Relaxed surfaces of AuTiMo2 (P4/nmm)

Miller indices refer to the conventional cell with roughly a = 3.2 Å, c = 12.9 Å. A slab's termination, or an adsorbate's site, needn't be the most stable one. Unless it was free, the lattice is the bulk crystal's, which may come from another functional.

A (001) slab (2 Au, 4 Mo and 2 Ti atoms), relaxed in r2SCAN:
8
Lattice="3.1959 0 0 0 3.1959 0 0 0 25.4697" pbc="T T F"
Au 2.397 2.397 7.281
Ti 0.799 0.799 8.844
Mo 2.397 2.397 10.43
Mo 0.799 0.799 11.92
Mo 2.397 2.397 13.55
Mo 0.799 0.799 15.039
Ti 2.397 2.397 16.626
Au 0.799 0.799 18.189
